Relaxed structures from a DFT study of a recoiling C atom in C (Fd-3m); bonded to 4 C, 184-atom cell at 0 K, 43° from pointing at a bonded neighbour, on a line that passes 0.8 Å from the C atom 2.4 Å ahead

They can include metastable forms, forms that only their symmetry keeps from distorting, and reference structures, such as a clean host or a free molecule. Many lattices were held, and may come from another functional. Learned potentials proposed many of the starting structures, and made any amorphous part.

A supercell after a recoil (184 C atoms), relaxed in r2SCAN:
184
Lattice="8.894 -3.5576 -5.3364 1.7788 1.7788 10.6728 0 -10.6728 -3.5576" pbc="T T T"
C 7.897 -13.403 -8.017
C 8.772 -12.519 -7.096
C 7.237 -10.605 -6.368
C 7.871 -8.036 -6.231
C 7.909 -11.827 -6.038
C 6.087 -9.789 -5.986
C 8.487 -10.498 -5.576
C 8.771 -7.156 -5.346
C 6.997 -12.606 -5.23
C 5.191 -10.725 -5.246
C 6.95 -8.838 -5.217
C 6.1 -11.643 -4.392
C 4.309 -9.834 -4.396
C 7.852 -9.776 -4.405
C 6.089 -7.985 -4.387
C 7.893 -6.268 -4.447
C 8.785 -8.95 -3.552
C 3.442 -7.16 -3.551
C 5.227 -5.38 -3.554
C 8.795 -5.39 -3.564
C 7.013 -3.615 -3.56
C 8.757 -12.526 -3.542
C 3.432 -10.719 -3.527
C 6.995 -10.726 -3.537
C 1.665 -8.941 -3.549
C 5.209 -8.928 -3.524
C 7.003 -7.134 -3.531
C 4.329 -11.621 -2.652
C 7.888 -11.622 -2.66
C 9.662 -9.866 -2.672
C 6.107 -9.832 -2.655
C 7.898 -8.051 -2.666
C 0.77 -8.038 -2.664
C 2.553 -6.272 -2.663
C 6.12 -6.257 -2.656
C 4.336 -4.499 -2.661
C 7.906 -4.501 -2.671
C 6.127 -2.735 -2.654
C 2.544 -9.824 -2.644
C 4.323 -8.041 -2.646
C 1.671 -10.724 -1.766
C 5.221 -10.725 -1.773
C 8.773 -10.732 -1.774
C 3.438 -8.925 -1.753
C 7.007 -8.944 -1.781
C 5.234 -7.158 -1.779
C 8.798 -7.169 -1.794
C 1.65 -7.149 -1.764
C 3.441 -5.393 -1.769
C 7.014 -5.38 -1.78
C 1.674 -3.599 -1.793
C 5.226 -3.619 -1.774
C 8.792 -3.62 -1.77
C 3.463 -1.831 -1.775
C 6.116 -11.619 -0.892
C 9.687 -11.623 -0.908
C 0.789 -9.84 -0.872
C 4.334 -9.829 -0.886
C 7.893 -9.841 -0.899
C 6.118 -8.051 -0.901
C 9.694 -8.064 -0.923
C 4.341 -6.271 -0.87
C 7.907 -6.272 -0.909
C 0.73 -6.233 -0.944
C 2.539 -4.531 -0.874
C 6.126 -4.507 -0.88
C 9.689 -4.5 -0.905
C 0.785 -2.719 -0.895
C 4.336 -2.735 -0.882
C 2.565 -0.939 -0.884
C 2.542 -8.003 -0.825
C 7.888 -2.786 -0.827
C 1.547 -5.354 -0.081
C 3.464 -10.733 0.001
C 7.009 -10.733 -0.015
C 1.684 -8.95 0.044
C 5.237 -8.948 -0.015
C 8.801 -8.95 -0.037
C 3.538 -7.172 -0.002
C 7.016 -7.161 -0.029
C 5.247 -5.391 0
C 8.799 -5.376 -0.03
C 3.442 -3.634 0.003
C 7.01 -3.647 0.035
C 1.677 -1.835 -0.002
C 5.217 -1.85 0.029
C 9.706 -9.848 0.83
C 7.903 -8.043 0.831
C 9.691 -6.242 0.827
C 7.909 -11.639 0.851
C 2.59 -9.847 0.888
C 6.116 -9.837 0.861
C 4.361 -8.044 0.892
C 6.139 -6.284 0.886
C 0.774 -4.521 0.872
C 4.353 -4.522 0.886
C 7.909 -4.521 0.899
C 2.563 -2.737 0.884
C 6.12 -2.737 0.906
C 9.686 -2.733 0.896
C 0.788 -0.942 0.888
C 0.867 -8.173 1.031
C 8.806 -10.768 1.702
C 7.005 -8.949 1.712
C 8.802 -7.11 1.673
C 5.244 -10.72 1.775
C 3.472 -8.941 1.771
C 1.558 -7.268 1.834
C 5.272 -7.176 1.784
C 3.564 -5.389 1.793
C 7.027 -5.406 1.785
C 1.679 -3.638 1.754
C 5.247 -3.617 1.786
C 8.795 -3.621 1.778
C 3.45 -1.843 1.781
C 7.006 -1.838 1.783
C 9.75 -7.972 2.433
C 7.921 -9.854 2.521
C 2.602 -8.03 2.633
C 2.571 -4.558 2.612
C 4.36 -9.831 2.666
C 6.16 -8.076 2.672
C 4.379 -6.285 2.656
C 7.926 -6.293 2.665
C 6.138 -4.51 2.67
C 9.685 -4.497 2.661
C 0.794 -2.734 2.651
C 4.347 -2.734 2.663
C 7.906 -2.731 2.66
C 2.568 -0.948 2.667
C 8.882 -8.909 2.998
C 1.684 -8.947 3.545
C 3.479 -7.166 3.538
C 10.545 -7.12 3.462
C 1.686 -5.415 3.525
C 3.469 -3.631 3.535
C 1.684 -1.839 3.542
C 8.797 -1.847 3.535
C 7.059 -10.695 3.558
C 5.255 -8.947 3.56
C 7.059 -7.2 3.585
C 5.269 -5.397 3.562
C 8.787 -5.381 3.554
C 7.018 -3.61 3.557
C 5.235 -1.836 3.557
C 4.357 -8.055 4.444
C 2.584 -6.287 4.417
C 4.365 -4.509 4.427
C 7.897 -4.492 4.448
C 2.576 -2.729 4.42
C 6.126 -2.72 4.444
C 9.683 -2.723 4.439
C 4.354 -0.946 4.444
C 6.143 -9.821 4.458
C 6.142 -6.285 4.461
C 3.463 -8.944 5.334
C 1.693 -7.177 5.304
C 5.234 -7.17 5.349
C 3.48 -5.391 5.303
C 1.694 -3.606 5.296
C 5.237 -3.604 5.331
C 8.789 -3.604 5.334
C 3.463 -1.831 5.324
C 7.021 -1.829 5.329
C 10.574 -1.834 5.331
C 1.685 -0.052 5.327
C 7.002 -5.366 5.354
C 2.567 -8.056 6.219
C 4.342 -6.274 6.226
C 2.61 -4.495 6.165
C 6.11 -4.486 6.23
C 4.353 -2.71 6.216
C 7.899 -2.717 6.224
C 2.573 -0.932 6.21
C 6.145 -0.926 6.224
C 1.736 -5.376 7.013
C 3.464 -3.599 7.096
C 1.681 -1.809 7.083
C 5.244 -1.819 7.114
C 3.464 -0.045 7.107
C 2.565 -2.689 7.968
C 4.35 -0.933 8.002
C 2.575 0.841 7.997
C 1.68 -0.049 8.886

A supercell after a recoil (184 C atoms), relaxed in r2SCAN:
184
Lattice="8.894 -3.5576 -5.3364 1.7788 1.7788 10.6728 0 -10.6728 -3.5576" pbc="T T T"
C 7.888 -13.398 -8.016
C 8.776 -12.513 -7.12
C 7.924 -8.107 -6.236
C 7.856 -11.714 -6.142
C 6.914 -12.582 -5.35
C 8.794 -7.189 -5.357
C 5.219 -10.748 -5.341
C 7.045 -9.005 -5.337
C 8.617 -11.183 -4.839
C 4.348 -9.853 -4.454
C 6.156 -8.088 -4.459
C 7.902 -6.294 -4.465
C 6.071 -11.644 -4.439
C 7.89 -9.926 -4.355
C 8.59 -12.405 -3.656
C 3.446 -10.755 -3.583
C 1.675 -8.966 -3.588
C 5.249 -8.958 -3.579
C 8.812 -8.968 -3.555
C 3.494 -7.17 -3.613
C 7.024 -7.184 -3.569
C 5.238 -5.398 -3.579
C 8.782 -5.401 -3.569
C 6.995 -3.623 -3.572
C 6.928 -10.728 -3.495
C 2.614 -6.272 -2.767
C 4.321 -11.636 -2.672
C 2.569 -9.869 -2.717
C 6.085 -9.838 -2.652
C 0.792 -8.064 -2.713
C 4.376 -8.07 -2.727
C 7.909 -8.066 -2.672
C 6.124 -6.289 -2.684
C 4.334 -4.512 -2.692
C 7.886 -4.504 -2.679
C 6.068 -2.76 -2.685
C 7.82 -11.616 -2.644
C 1.78 -7.17 -1.951
C 3.51 -8.993 -1.883
C 1.666 -10.742 -1.811
C 5.214 -10.74 -1.775
C 8.808 -10.725 -1.804
C 7.008 -8.95 -1.783
C 5.234 -7.18 -1.802
C 8.781 -7.166 -1.773
C 3.458 -5.398 -1.819
C 6.995 -5.398 -1.783
C 1.668 -3.619 -1.803
C 5.198 -3.642 -1.789
C 8.768 -3.6 -1.792
C 3.435 -1.855 -1.79
C 2.667 -8.122 -1.095
C 0.926 -6.33 -1.052
C 6.101 -11.621 -0.887
C 9.678 -11.601 -0.914
C 0.776 -9.836 -0.943
C 4.343 -9.845 -0.916
C 7.906 -9.831 -0.905
C 6.12 -8.058 -0.9
C 9.662 -8.032 -0.851
C 4.318 -6.297 -0.917
C 7.888 -6.276 -0.891
C 2.57 -4.51 -0.918
C 6.079 -4.527 -0.888
C 9.658 -4.477 -0.907
C 4.318 -2.754 -0.889
C 7.808 -2.754 -0.901
C 0.779 -2.731 -0.915
C 2.552 -0.97 -0.905
C 1.688 -8.864 -0.223
C 3.42 -7.241 -0.109
C 1.664 -5.4 -0.106
C 3.426 -10.692 -0.025
C 7.009 -10.727 -0.013
C 5.23 -8.944 -0.016
C 8.777 -8.943 0.007
C 1.026 -7.492 0.04
C 6.999 -7.17 0
C 5.184 -5.426 0.006
C 8.778 -5.379 -0.006
C 3.427 -3.65 0.004
C 6.964 -3.643 -0.001
C 1.663 -1.854 -0.013
C 5.196 -1.861 0.003
C 2.145 -6.677 0.547
C 2.525 -9.749 0.845
C 9.657 -2.618 0.794
C 7.897 -11.616 0.875
C 6.119 -9.834 0.879
C 9.67 -9.84 0.883
C 7.887 -8.062 0.892
C 4.327 -8.048 0.862
C 6.104 -6.285 0.891
C 9.67 -6.268 0.891
C 4.259 -4.583 0.909
C 0.785 -4.536 0.854
C 7.883 -4.497 0.879
C 6.079 -2.753 0.892
C 2.547 -2.745 0.887
C 0.776 -0.959 0.87
C 8.774 -3.571 1.735
C 5.22 -10.717 1.76
C 8.783 -10.732 1.772
C 7.007 -8.951 1.784
C 3.448 -8.903 1.755
C 5.221 -7.162 1.784
C 8.781 -7.178 1.777
C 7.004 -5.394 1.777
C 5.186 -3.652 1.794
C 1.673 -3.634 1.781
C 3.435 -1.844 1.776
C 6.972 -1.847 1.796
C 2.15 -6.696 1.956
C 3.378 -5.465 2.01
C 4.331 -9.822 2.647
C 9.678 -4.484 2.638
C 7.899 -9.854 2.677
C 6.117 -8.065 2.669
C 9.672 -8.088 2.663
C 2.647 -7.959 2.67
C 7.899 -6.289 2.663
C 0.867 -6.205 2.679
C 6.117 -4.51 2.673
C 0.774 -2.728 2.662
C 4.324 -2.725 2.674
C 7.89 -2.72 2.656
C 2.546 -0.938 2.655
C 4.38 -6.281 2.757
C 2.554 -4.467 2.757
C 6.989 -10.745 3.544
C 1.668 -8.876 3.495
C 10.57 -7.235 3.526
C 8.8 -5.402 3.538
C 7.013 -3.616 3.546
C 1.66 -1.821 3.55
C 8.788 -1.829 3.537
C 5.228 -8.954 3.555
C 8.801 -8.974 3.594
C 3.52 -7.175 3.637
C 7.019 -7.181 3.559
C 5.263 -5.389 3.59
C 1.661 -5.329 3.641
C 3.447 -3.581 3.59
C 5.215 -1.825 3.552
C 6.109 -9.856 4.437
C 7.914 -4.514 4.429
C 6.118 -2.719 4.434
C 9.676 -2.722 4.426
C 4.319 -0.919 4.431
C 4.366 -8.073 4.479
C 7.907 -8.084 4.452
C 2.573 -6.268 4.482
C 6.147 -6.289 4.459
C 4.35 -4.491 4.458
C 2.551 -2.694 4.456
C 3.449 -8.959 5.328
C 1.671 -7.168 5.334
C 5.252 -7.181 5.344
C 3.461 -5.383 5.346
C 7.046 -5.406 5.323
C 1.665 -3.588 5.349
C 5.241 -3.604 5.324
C 8.794 -3.62 5.317
C 3.437 -1.8 5.322
C 7.006 -1.834 5.319
C 10.562 -1.839 5.323
C 1.642 0.016 5.285
C 2.558 -8.07 6.21
C 4.357 -6.284 6.211
C 2.561 -4.49 6.219
C 6.15 -4.508 6.193
C 4.337 -2.704 6.2
C 7.899 -2.73 6.205
C 2.545 -0.905 6.2
C 6.106 -0.944 6.204
C 1.669 -5.398 7.098
C 3.462 -3.599 7.076
C 1.666 -1.816 7.096
C 5.222 -1.832 7.093
C 3.439 -0.037 7.089
C 2.565 -2.732 7.981
C 4.328 -0.945 7.98
C 2.555 0.858 7.964
C 1.669 -0.043 8.864
